Relaxed crystal structures

IrWO6 (P21/c), relaxed in r2SCAN:
{"group": "P2_1/c", "cell": {"a": 5.217, "b": 5.268, "c": 9.097, "beta": 125}, "sites": [["Ir", "2a", 0, 0, 0], ["W", "2d", 0.5, 0, 0.5], ["O", "4e", 0.1821, 0.2118, 0.4724], ["O", "4e", 0.3046, 0.0077, 0.2494], ["O", "4e", 0.2613, 0.7106, 0.4722]]}

ZnWF6 (R-3), relaxed in r2SCAN:
{"group": "R-3", "cell": {"a": 5.074, "c": 14.173}, "sites": [["Zn", "3a", 0, 0, 0], ["W", "3b", 0, 0, 0.5], ["F", "18f", 0.008, 0.3727, 0.2501]]}

RbWCl6 (C2/c), relaxed in r2SCAN:
{"group": "C2/c", "cell": {"a": 11.826, "b": 6.334, "c": 12.134, "beta": 101.68}, "sites": [["Rb", "4e", 0, 0.0957, 0.25], ["W", "4c", 0.25, 0.25, 0], ["Cl", "8f", 0.0807, 0.3945, 0.8974], ["Cl", "8f", 0.1495, 0.0534, 0.534], ["Cl", "8f", 0.2123, 0.4055, 0.1645]]}

WMnPt6 (P4/mmm), relaxed in r2SCAN:
{"group": "P4/mmm", "cell": {"a": 3.936, "c": 7.84}, "sites": [["W", "1a", 0, 0, 0], ["Mn", "1b", 0, 0, 0.5], ["Pt", "1c", 0.5, 0.5, 0], ["Pt", "1d", 0.5, 0.5, 0.5], ["Pt", "4i", 0, 0.5, 0.2433]]}

CsWBr6 (I-4m2), relaxed in r2SCAN:
{"group": "I-4m2", "cell": {"a": 8.45, "c": 8.712}, "sites": [["Cs", "2a", 0, 0, 0], ["W", "2c", 0, 0.5, 0.25], ["Br", "4f", 0, 0.5, 0.5321], ["Br", "8h", 0.2112, 0.7112, 0.25]]}

KWBr6 (Cm), relaxed in r2SCAN:
{"group": "Cm", "cell": {"a": 11.704, "b": 7.981, "c": 8.103, "beta": 131.89}, "sites": [["K", "2a", 0, 0, 0], ["W", "2a", 0.2481, 0, 0.7247], ["Br", "2a", 0.5268, 0, 0.0361], ["Br", "2a", 0.9686, 0, 0.4131], ["Br", "4b", 0.2185, 0.2234, 0.9139], ["Br", "4b", 0.2766, 0.223, 0.5345]]}

LiWCl6 (R3), relaxed in r2SCAN:
{"group": "R3", "cell": {"a": 12.523, "c": 17.693}, "sites": [["Li", "3a", 0, 0, 0], ["Li", "9b", 0.0021, 0.5007, 0.3344], ["W", "3a", 0, 0, 0.6664], ["W", "9b", 0.1714, 0.8273, 1.0003], ["Cl", "9b", 0.0021, 0.8491, 0.7431], ["Cl", "9b", 0.0053, 0.1546, 0.5895], ["Cl", "9b", 0.0086, 0.6548, 0.589], ["Cl", "9b", 0.0105, 0.1792, 0.9261], ["Cl", "9b", 0.0104, 0.8328, 0.0745], ["Cl", "9b", 0.0132, 0.3275, 0.0776], ["Cl", "9b", 0.1828, 0.1648, 0.4125], ["Cl", "9b", 0.1727, 0.4862, 0.9219]]}

TlWCl6 (Cm), relaxed in r2SCAN:
{"group": "Cm", "cell": {"a": 11.256, "b": 7.318, "c": 7.808, "beta": 131.92}, "sites": [["Tl", "2a", 0, 0, 0], ["W", "2a", 0.2398, 0, 0.7238], ["Cl", "2a", 0.5115, 0, 0.0311], ["Cl", "2a", 0.9699, 0, 0.4187], ["Cl", "4b", 0.2107, 0.2281, 0.9062], ["Cl", "4b", 0.2719, 0.2272, 0.5439]]}
